Relaxed structures from a DFT study of atomic O adsorbed on Mo/Si-terminated tetragonal MoSi2(110)

They can include metastable forms and reference structures, such as a clean host or a free molecule. Learned potentials proposed many of the starting structures, and made any amorphous part.

A slab (Mo28OSi56), relaxed in rev-vdW-DF2 with the first 42 atoms held:
85
Lattice="12.0174 0 0 -6.0044 10.4182 0 0 0 20" pbc="T T F"
Si 10.746 0.245 6
Mo 8.155 0.744 6
Si 5.564 1.243 6
Si 3.021 1.733 6
Mo 0.43 2.232 6
Si 9.857 2.732 6
Si 7.314 3.222 6
Mo 4.723 3.721 6
Si 2.132 4.22 6
Si -0.411 4.71 6
Mo -3.002 5.209 6
Si 6.424 5.708 6
Si 3.881 6.198 6
Mo 1.29 6.697 6
Si -1.301 7.197 6
Si -3.844 7.686 6
Mo 5.583 8.186 6
Si 2.992 8.685 6
Si 0.449 9.175 6
Mo -2.142 9.674 6
Si -4.733 10.173 6
Mo 0 0 8.274
Si 9.426 0.499 8.274
Si 6.884 0.989 8.274
Mo 4.293 1.488 8.274
Si 1.702 1.988 8.274
Si -0.841 2.477 8.274
Mo 8.585 2.977 8.274
Si 5.994 3.476 8.274
Si 3.451 3.966 8.274
Mo 0.86 4.465 8.274
Si -1.731 4.964 8.274
Si 7.744 5.454 8.274
Mo 5.153 5.953 8.274
Si 2.562 6.452 8.274
Si 0.019 6.942 8.274
Mo -2.572 7.441 8.274
Si 6.854 7.941 8.274
Si 4.312 8.431 8.274
Mo 1.721 8.93 8.274
Si -0.871 9.429 8.274
Si -3.413 9.919 8.274
Mo 8.156 0.733 10.506
Mo 0.425 2.234 10.519
Mo 4.723 3.72 10.528
Si -0.407 4.715 10.549
Mo 1.289 6.697 10.531
Mo 5.588 8.183 10.526
Mo -2.138 9.697 10.493
Si 10.748 0.238 10.563
Si 5.564 1.246 10.559
Si 3.017 1.742 10.566
Si 9.854 2.72 10.567
Si 7.312 3.211 10.568
Si 2.125 4.221 10.584
Mo -3.001 5.219 10.567
Si 6.419 5.715 10.552
Si 3.884 6.193 10.59
Si -1.297 7.219 10.572
Si -3.837 7.709 10.57
Si 2.997 8.678 10.57
Si 0.45 9.178 10.558
Si -4.729 10.179 10.559
Mo 4.285 1.478 12.713
Mo 8.569 2.887 12.71
Mo 0.821 4.461 12.733
Mo 5.183 5.935 12.739
Mo -2.563 7.49 12.73
Mo 1.718 8.924 12.71
Mo -5.992 10.415 12.713
Si 9.415 0.463 12.798
Si 6.887 0.959 12.796
Si 1.662 1.996 12.829
Si -0.838 2.444 12.832
Si 5.978 3.439 12.84
Si 3.476 3.958 12.844
Si -1.714 4.914 12.826
Si 7.71 5.412 12.826
Si 0.034 6.941 12.845
Si 6.838 7.938 12.836
Si 4.356 8.414 12.843
Si -0.893 9.43 12.784
Si -3.388 9.917 12.784
Si 2.514 6.441 12.862
O -2.914 5.658 13.972

A slab (Mo28OSi56), relaxed in rev-vdW-DF2 with the first 42 atoms held:
85
Lattice="12.0174 0 0 -6.0044 10.4182 0 0 0 20" pbc="T T F"
Si 10.746 0.245 6
Mo 8.155 0.744 6
Si 5.564 1.243 6
Si 3.021 1.733 6
Mo 0.43 2.232 6
Si 9.857 2.732 6
Si 7.314 3.222 6
Mo 4.723 3.721 6
Si 2.132 4.22 6
Si -0.411 4.71 6
Mo -3.002 5.209 6
Si 6.424 5.708 6
Si 3.881 6.198 6
Mo 1.29 6.697 6
Si -1.301 7.197 6
Si -3.844 7.686 6
Mo 5.583 8.186 6
Si 2.992 8.685 6
Si 0.449 9.175 6
Mo -2.142 9.674 6
Si -4.733 10.173 6
Mo 0 0 8.274
Si 9.426 0.499 8.274
Si 6.884 0.989 8.274
Mo 4.293 1.488 8.274
Si 1.702 1.988 8.274
Si -0.841 2.477 8.274
Mo 8.585 2.977 8.274
Si 5.994 3.476 8.274
Si 3.451 3.966 8.274
Mo 0.86 4.465 8.274
Si -1.731 4.964 8.274
Si 7.744 5.454 8.274
Mo 5.153 5.953 8.274
Si 2.562 6.452 8.274
Si 0.019 6.942 8.274
Mo -2.572 7.441 8.274
Si 6.854 7.941 8.274
Si 4.312 8.431 8.274
Mo 1.721 8.93 8.274
Si -0.871 9.429 8.274
Si -3.413 9.919 8.274
Mo 8.154 0.756 10.506
Mo 0.427 2.21 10.493
Mo 4.718 3.725 10.526
Mo -3.001 5.211 10.531
Si -1.305 7.193 10.55
Mo 5.583 8.187 10.528
Mo -2.136 9.674 10.519
Si 10.745 0.243 10.559
Si 5.562 1.251 10.563
Si 3.018 1.728 10.559
Si 9.856 2.729 10.558
Si 7.309 3.23 10.57
Si 2.126 4.199 10.571
Si -0.414 4.688 10.572
Si 6.422 5.715 10.59
Si 3.886 6.192 10.553
Mo 1.289 6.687 10.566
Si -3.837 7.687 10.583
Si 2.993 8.696 10.567
Si 0.452 9.188 10.566
Si -4.729 10.165 10.566
Mo 0.008 0.011 12.713
Mo 4.28 1.492 12.713
Mo 8.588 2.985 12.71
Mo 0.852 4.418 12.731
Mo 5.123 5.973 12.74
Mo -2.533 7.448 12.732
Mo 1.737 9.02 12.708
Si 9.422 0.532 12.798
Si 6.897 1.027 12.8
Si 1.676 1.991 12.784
Si -0.818 2.478 12.784
Si 5.95 3.494 12.843
Si 3.469 3.971 12.837
Si -1.745 4.968 12.844
Si 2.595 6.499 12.828
Si 0.004 6.997 12.829
Si 6.831 7.95 12.843
Si 4.328 8.469 12.839
Si -0.874 9.464 12.832
Si -3.375 9.912 12.828
Si 7.792 5.467 12.862
O 1.202 6.244 13.973

A slab (Mo28OSi56), relaxed in rev-vdW-DF2 with the first 42 atoms held:
85
Lattice="12.0174 0 0 -6.0044 10.4182 0 0 0 20" pbc="T T F"
Si 10.746 0.245 6
Mo 8.155 0.744 6
Si 5.564 1.243 6
Si 3.021 1.733 6
Mo 0.43 2.232 6
Si 9.857 2.732 6
Si 7.314 3.222 6
Mo 4.723 3.721 6
Si 2.132 4.22 6
Si -0.411 4.71 6
Mo -3.002 5.209 6
Si 6.424 5.708 6
Si 3.881 6.198 6
Mo 1.29 6.697 6
Si -1.301 7.197 6
Si -3.844 7.686 6
Mo 5.583 8.186 6
Si 2.992 8.685 6
Si 0.449 9.175 6
Mo -2.142 9.674 6
Si -4.733 10.173 6
Mo 0 0 8.274
Si 9.426 0.499 8.274
Si 6.884 0.989 8.274
Mo 4.293 1.488 8.274
Si 1.702 1.988 8.274
Si -0.841 2.477 8.274
Mo 8.585 2.977 8.274
Si 5.994 3.476 8.274
Si 3.451 3.966 8.274
Mo 0.86 4.465 8.274
Si -1.731 4.964 8.274
Si 7.744 5.454 8.274
Mo 5.153 5.953 8.274
Si 2.562 6.452 8.274
Si 0.019 6.942 8.274
Mo -2.572 7.441 8.274
Si 6.854 7.941 8.274
Si 4.312 8.431 8.274
Mo 1.721 8.93 8.274
Si -0.871 9.429 8.274
Si -3.413 9.919 8.274
Mo 8.165 0.738 10.547
Mo 0.429 2.236 10.517
Mo 4.722 3.712 10.514
Mo -3.001 5.218 10.514
Mo 1.292 6.694 10.517
Mo 5.573 8.192 10.546
Mo -2.142 9.674 10.506
Si 10.754 0.252 10.57
Si 5.57 1.239 10.579
Si 3.022 1.732 10.558
Si 9.857 2.751 10.568
Si 7.311 3.229 10.568
Si 2.131 4.215 10.564
Si -0.411 4.715 10.564
Si 6.426 5.701 10.568
Si 3.881 6.179 10.568
Si -1.302 7.198 10.558
Si -3.849 7.691 10.579
Si 2.984 8.678 10.569
Si 0.442 9.168 10.565
Si -4.726 10.18 10.564
Mo 0.014 0.034 12.721
Mo 4.277 1.473 12.711
Mo 8.561 3.006 12.725
Mo 0.86 4.465 12.71
Mo 5.177 5.925 12.725
Mo -2.556 7.458 12.711
Mo 1.707 8.896 12.721
Si 9.446 0.723 12.774
Si 1.691 1.967 12.809
Si -0.795 2.508 12.849
Si 5.963 3.422 12.832
Si 3.477 3.967 12.825
Si -1.756 4.963 12.825
Si 7.775 5.509 12.831
Si 2.516 6.421 12.849
Si 0.029 6.963 12.808
Si 4.291 8.207 12.773
Si -0.884 9.426 12.804
Si -3.399 9.923 12.804
Si 6.895 0.979 12.893
Si 6.843 7.951 12.893
O 3.865 9.674 13.675

A slab (Mo28OSi56), relaxed in rev-vdW-DF2 with the first 42 atoms held:
85
Lattice="12.0174 0 0 -6.0044 10.4182 0 0 0 20" pbc="T T F"
Si 10.746 0.245 6
Mo 8.155 0.744 6
Si 5.564 1.243 6
Si 3.021 1.733 6
Mo 0.43 2.232 6
Si 9.857 2.732 6
Si 7.314 3.222 6
Mo 4.723 3.721 6
Si 2.132 4.22 6
Si -0.411 4.71 6
Mo -3.002 5.209 6
Si 6.424 5.708 6
Si 3.881 6.198 6
Mo 1.29 6.697 6
Si -1.301 7.197 6
Si -3.844 7.686 6
Mo 5.583 8.186 6
Si 2.992 8.685 6
Si 0.449 9.175 6
Mo -2.142 9.674 6
Si -4.733 10.173 6
Mo 0 0 8.274
Si 9.426 0.499 8.274
Si 6.884 0.989 8.274
Mo 4.293 1.488 8.274
Si 1.702 1.988 8.274
Si -0.841 2.477 8.274
Mo 8.585 2.977 8.274
Si 5.994 3.476 8.274
Si 3.451 3.966 8.274
Mo 0.86 4.465 8.274
Si -1.731 4.964 8.274
Si 7.744 5.454 8.274
Mo 5.153 5.953 8.274
Si 2.562 6.452 8.274
Si 0.019 6.942 8.274
Mo -2.572 7.441 8.274
Si 6.854 7.941 8.274
Si 4.312 8.431 8.274
Mo 1.721 8.93 8.274
Si -0.871 9.429 8.274
Si -3.413 9.919 8.274
Mo 8.153 0.736 10.534
Si 3.008 1.741 10.536
Mo 0.421 2.236 10.497
Mo 4.717 3.728 10.514
Mo 9.014 5.201 10.523
Mo 1.292 6.686 10.511
Mo 5.593 8.188 10.511
Si 3.009 8.673 10.545
Si 10.752 0.245 10.558
Si 5.566 1.254 10.606
Si 9.852 2.728 10.569
Si 7.309 3.213 10.573
Si 2.127 4.224 10.556
Si -0.418 4.707 10.561
Si 6.432 5.71 10.567
Si 3.888 6.205 10.563
Si -1.296 7.194 10.58
Si -3.832 7.683 10.574
Si 0.454 9.18 10.59
Mo -2.13 9.68 10.555
Si -4.717 10.174 10.566
Mo 0.038 0.02 12.706
Mo 4.246 1.585 12.733
Mo 8.568 2.932 12.727
Mo 0.854 4.451 12.714
Mo 5.166 5.961 12.717
Mo -2.565 7.438 12.744
Mo 1.781 8.872 12.69
Si 9.477 0.481 12.833
Si 1.71 2.022 12.765
Si -0.814 2.462 12.813
Si 5.986 3.486 12.812
Si 3.45 3.985 12.798
Si -1.77 4.936 12.828
Si 7.77 5.415 12.837
Si 2.564 6.42 12.801
Si 0.077 6.895 12.84
Si 6.843 7.964 12.813
Si 4.381 8.441 12.83
Si -0.816 9.258 12.898
Si -3.4 9.887 12.859
Si 7.043 0.889 13.005
O 5.503 0.332 13.854
